Relaxed point defects in TaTi6Pd9 (P4/nmm)

Each is one defect in a periodic cell, named by the atoms that it adds and removes. Nearby atoms may have rearranged, and its site needn't be the most stable one. Unless it was free, the lattice is the bulk crystal's, which may come from another functional.

One interstitial C atom (CPd36Ta4Ti24), relaxed in r2SCAN with the lattice free:
65
Lattice="-3.4029 -3.2086 0 0.0009 3.2081 -46.1088 0.0007 0.0004 -92.2177" pbc="T T T"
Pd -3.326 -1.526 -114.477
Ti -1.654 0.057 -113.244
Pd -3.198 -1.557 -111.709
Ti -1.659 0.048 -110.144
Pd -3.351 -1.544 -108.946
Pd -1.635 0.041 -107.391
Ti -3.396 -1.571 -106.029
Pd -1.621 -0.03 -104.664
Pd -0.034 1.68 -103.115
Ti -1.644 -0.042 -101.907
Pd -0.183 1.682 -100.359
Ti -1.619 -0.042 -98.802
Pd -0.036 1.743 -97.599
Pd -1.519 -0.036 -96.036
Ti -0.012 1.762 -94.697
C -3.399 0 -93.064
Ta -1.393 -0.006 -93.042
Ta -0.003 1.719 -91.454
Ti -1.707 -0.002 -89.699
Pd 0 1.563 -88.449
Pd -1.753 -0.004 -86.825
Ti 0 1.554 -85.61
Pd -1.907 -0.007 -84.059
Ti -0.004 1.541 -82.507
Pd -1.783 -0.013 -81.299
Pd -0.011 1.519 -79.749
Ti -1.746 -0.01 -78.386
Pd -0.022 1.519 -77.023
Pd -1.783 -0.026 -75.471
Ti -0.016 1.541 -74.27
Pd -1.908 -0.029 -72.707
Ti -0.031 1.541 -71.173
Pd -1.784 -0.065 -69.938
Pd -0.07 1.527 -68.368
Ti -1.742 -0.056 -67.135
Pd -0.199 1.557 -65.6
Ti -1.737 -0.048 -64.035
Pd -0.045 1.545 -62.837
Pd -1.761 -0.041 -61.282
Ti 0 1.571 -59.92
Pd -1.775 0.031 -58.555
Pd -3.363 -1.68 -57.006
Ti -1.752 0.042 -55.799
Pd -3.213 -1.682 -54.25
Ti -1.777 0.042 -52.694
Pd -3.36 -1.743 -51.49
Pd -1.877 0.036 -49.927
Ti -3.384 -1.762 -48.589
Ta -2.004 0.006 -46.933
Ta -3.393 -1.719 -45.345
Ti -1.69 0.002 -43.59
Pd -3.396 -1.563 -42.34
Pd -1.644 0.004 -40.716
Ti -3.396 -1.554 -39.501
Pd -1.489 0.007 -37.95
Ti -3.392 -1.541 -36.398
Pd -1.614 0.013 -35.19
Pd -3.385 -1.519 -33.64
Ti -1.65 0.009 -32.277
Pd -3.374 -1.519 -30.914
Pd -1.613 0.026 -29.362
Ti -3.38 -1.541 -28.161
Pd -1.488 0.029 -26.599
Ti -3.365 -1.541 -25.064
Pd -1.613 0.065 -23.83
